Relaxed structures: MnSb4Se7

One point defect at a time was put into MnSb4Se7: Se vacancy (next to 1 Mn and 3 Sb); Sb vacancy (7-fold site). The perfect cell has 36 atoms. Its lattice was held, and the atoms relaxed.

MnSb4Se7 (C2/m), spin-polarized, not the ground state, relaxed in r2SCAN:
{"group": "C2/m", "cell": {"a": 13.384, "b": 4.031, "c": 12.733, "beta": 105.18}, "sites": [["Mn", "2a", 0, 0, 0], ["Sb", "4i", 0.1247, 0, 0.4393], ["Sb", "4i", 0.1682, 0.5, 0.8487], ["Se", "2d", 0, 0.5, 0.5], ["Se", "4i", 0.0254, 0, 0.8012], ["Se", "4i", 0.1479, 0.5, 0.0474], ["Se", "4i", 0.2392, 0.5, 0.363]]}

MnSb4Se7 (C2/m), spin-polarized, not the ground state, relaxed in PBEsol:
{"group": "C2/m", "cell": {"a": 13.069, "b": 3.993, "c": 12.094, "beta": 105.02}, "sites": [["Mn", "2a", 0, 0, 0], ["Sb", "4i", 0.1235, 0, 0.4327], ["Sb", "4i", 0.1781, 0.5, 0.8392], ["Se", "2d", 0, 0.5, 0.5], ["Se", "4i", 0.0272, 0, 0.7986], ["Se", "4i", 0.1481, 0.5, 0.0497], ["Se", "4i", 0.2377, 0.5, 0.3504]]}

A neutral Se vacancy (next to 1 Mn and 3 Sb) in MnSb4Se7 (C2/m), 36-atom cell, spin-polarized, not the ground state, relaxed in r2SCAN:
35
Lattice="6.6922 -6.046 -0.0207 -6.6922 -6.046 0.0207 3.2967 0 -12.2991" pbc="T T T"
Mn 9.852 -6.046 -12.111
Se 4.99 -6.046 -11.866
Se 5.071 -10.203 -11.84
Se 5.071 -1.889 -11.84
Sb 7.203 -8.055 -10.583
Sb 7.203 -4.037 -10.583
Sb 0.432 -6.046 -10.444
Se 2.231 -8.049 -9.954
Se 2.231 -4.043 -9.954
Se 8.836 -6.046 -9.736
Se -1.373 -7.99 -7.784
Se 5.48 -6.046 -7.752
Se -1.373 -4.102 -7.784
Sb 3.564 -8.149 -6.899
Sb 3.564 -3.943 -6.899
Sb -3.012 -6.046 -6.768
Se 1.714 -6.046 -6.012
Se 1.784 -9.973 -5.931
Se 1.784 -2.119 -5.931
Sb -0.047 -8.043 -5.262
Sb 6.37 -6.046 -5.334
Sb -0.047 -4.049 -5.262
Se 4.711 -8.023 -4.481
Se 4.711 -4.069 -4.481
Se -1.94 -6.046 -4.33
Se 0.895 -8.119 -2.496
Se 0.895 -3.973 -2.496
Sb 2.526 -6.046 -2.06
Sb -3.919 -7.604 -1.934
Sb -3.919 -4.488 -1.934
Se -1.952 -6.046 -0.67
Se -1.776 -10.15 -0.648
Se -1.776 -1.943 -0.648
Mn 0.036 -8.213 -0.058
Mn 0.036 -3.879 -0.058

A neutral Se vacancy (next to 1 Mn and 3 Sb) in MnSb4Se7 (C2/m), 36-atom cell, spin-polarized, not the ground state, relaxed in PBEsol:
35
Lattice="6.5344 -5.9888 0.0134 -6.5344 -5.9888 -0.0134 3.1582 0 -11.6739" pbc="T T T"
Mn 9.489 -5.989 -11.49
Se 4.83 -10.11 -11.256
Se 4.83 -1.868 -11.256
Se 4.793 -5.989 -11.215
Sb 6.774 -7.991 -9.968
Sb 6.774 -3.986 -9.968
Sb 0.179 -5.989 -9.891
Se 2.062 -7.996 -9.369
Se 2.062 -3.982 -9.369
Se 8.495 -5.989 -9.167
Se -1.272 -7.986 -7.592
Se -1.272 -3.992 -7.592
Se 5.315 -5.989 -7.462
Sb 3.477 -8.038 -6.599
Sb -2.982 -5.989 -6.606
Sb 3.477 -3.939 -6.599
Se 1.865 -10.03 -5.388
Se 1.883 -5.989 -5.415
Se 1.865 -1.948 -5.388
Sb -0.093 -8.004 -4.998
Sb 6.328 -5.989 -5.025
Sb -0.093 -3.974 -4.998
Se 4.642 -8.03 -4.116
Se -1.81 -5.989 -4.1
Se 4.642 -3.948 -4.116
Se 0.891 -8.089 -2.346
Se 0.891 -3.889 -2.346
Sb -3.835 -7.568 -2.072
Sb -3.835 -4.41 -2.072
Sb 2.611 -5.989 -2.035
Se -1.795 -10.062 -0.695
Se -1.853 -5.989 -0.675
Se -1.795 -1.916 -0.695
Mn -0.094 -8.095 -0.03
Mn -0.094 -3.883 -0.03

A neutral Sb vacancy (7-fold site) in MnSb4Se7 (C2/m), 36-atom cell, spin-polarized, not the ground state, relaxed in r2SCAN:
35
Lattice="6.6922 -6.046 -0.0207 -6.6922 -6.046 0.0207 3.2967 0 -12.2991" pbc="T T T"
Mn 3.506 -7.946 -12.263
Mn 3.506 -4.146 -12.263
Mn -3.257 -6.046 -12.233
Se 5.071 -9.978 -11.656
Se 5.071 -2.114 -11.656
Se 5.262 -6.046 -11.59
Sb 0.833 -9.989 -10.259
Sb 0.833 -2.103 -10.259
Se 2.458 -7.998 -9.968
Se 2.458 -4.094 -9.968
Se 9.241 -6.046 -9.898
Se 5.179 -6.046 -7.904
Se -1.579 -7.985 -7.721
Se -1.579 -4.107 -7.721
Sb 3.303 -8.095 -7.116
Sb 3.303 -3.997 -7.116
Sb -3.269 -6.046 -6.78
Se 1.338 -9.938 -6.55
Se 1.338 -2.154 -6.55
Se 1.333 -6.046 -6.435
Sb -0.289 -8.057 -5.37
Sb 6.088 -6.046 -5.43
Sb -0.289 -4.035 -5.37
Se 4.452 -8.012 -4.585
Se 4.452 -4.08 -4.585
Se -2.226 -6.046 -4.397
Se 1.168 -8.113 -2.335
Se -5.615 -6.046 -2.303
Se 1.168 -3.979 -2.335
Sb -3.846 -8.047 -1.698
Sb 3.038 -6.046 -1.652
Sb -3.846 -4.045 -1.698
Se -1.249 -6.046 -0.772
Se -1.762 -10.119 -0.502
Se -1.762 -1.973 -0.502

A neutral Sb vacancy (7-fold site) in MnSb4Se7 (C2/m), 36-atom cell, spin-polarized, not the ground state, relaxed in PBEsol:
35
Lattice="6.5344 -5.9888 0.0134 -6.5344 -5.9888 -0.0134 3.1582 0 -11.6739" pbc="T T T"
Mn -3.237 -5.989 -11.668
Mn 3.364 -7.851 -11.628
Mn 3.364 -4.127 -11.628
Se 4.854 -9.845 -11.021
Se 5.072 -5.989 -10.973
Se 4.854 -2.133 -11.021
Sb 0.609 -9.875 -9.635
Sb 0.609 -2.103 -9.635
Se 2.231 -7.81 -9.456
Se 2.231 -4.168 -9.456
Se 8.919 -5.989 -9.36
Se 4.994 -5.989 -7.574
Se -1.529 -7.917 -7.479
Se -1.529 -4.06 -7.479
Sb 3.226 -8.005 -6.769
Sb 3.226 -3.973 -6.769
Sb -3.252 -5.989 -6.544
Se 1.218 -9.95 -6.282
Se 1.218 -2.028 -6.282
Se 1.368 -5.989 -5.945
Sb 6.044 -5.989 -5.063
Sb -0.354 -7.991 -5.033
Sb -0.354 -3.986 -5.033
Se 4.337 -7.971 -4.152
Se 4.337 -4.006 -4.152
Se -2.187 -5.989 -4.082
Se 1.132 -8.021 -2.254
Se -5.45 -5.989 -2.281
Se 1.132 -3.957 -2.254
Sb -3.628 -8.001 -1.715
Sb 3.054 -5.989 -1.713
Sb -3.628 -3.976 -1.715
Se -1.209 -5.989 -0.797
Se -1.688 -10.012 -0.509
Se -1.688 -1.965 -0.509
